Relaxed surfaces of Bi10Se3 (R-3m)

Miller indices refer to the conventional cell with roughly a = 4.5 Å, c = 77.7 Å. A slab's termination, or an adsorbate's site, needn't be the most stable one. Unless it was free, the lattice is the bulk crystal's, which may come from another functional.

A (0001) slab (Bi10Se3), relaxed in r2SCAN+rVV10 with the first 7 atoms held:
13
Lattice="4.3923 0 0 -2.1961 3.8038 0 0 0 37.6386" pbc="T T F"
Bi 0 0 12.209
Se 0 2.536 13.649
Bi 2.196 1.268 16.021
Bi 0 0 17.692
Bi 0 2.536 20.265
Bi 2.196 1.268 21.933
Bi 0 0 24.496
Se 0 0 7.22
Bi 0 2.536 8.613
Se 2.196 1.268 10.466
Bi 0 2.536 26.158
Bi 2.196 1.268 28.759
Bi 0 0 30.423

A (0001) slab (Bi10Se3), relaxed in r2SCAN+rVV10:
13
Lattice="4.3923 0 0 -2.1961 3.8038 0 0 0 37.4462" pbc="T T F"
Bi 0 0 7.145
Bi 0 2.536 8.812
Bi 2.196 1.268 11.443
Bi 0 0 13.107
Se 0 2.536 15.508
Bi 2.196 1.268 16.948
Se 0 0 18.723
Bi 0 2.536 20.498
Se 2.196 1.268 21.939
Bi 0 0 24.34
Bi 0 2.536 26.003
Bi 2.196 1.268 28.635
Bi 0 0 30.301
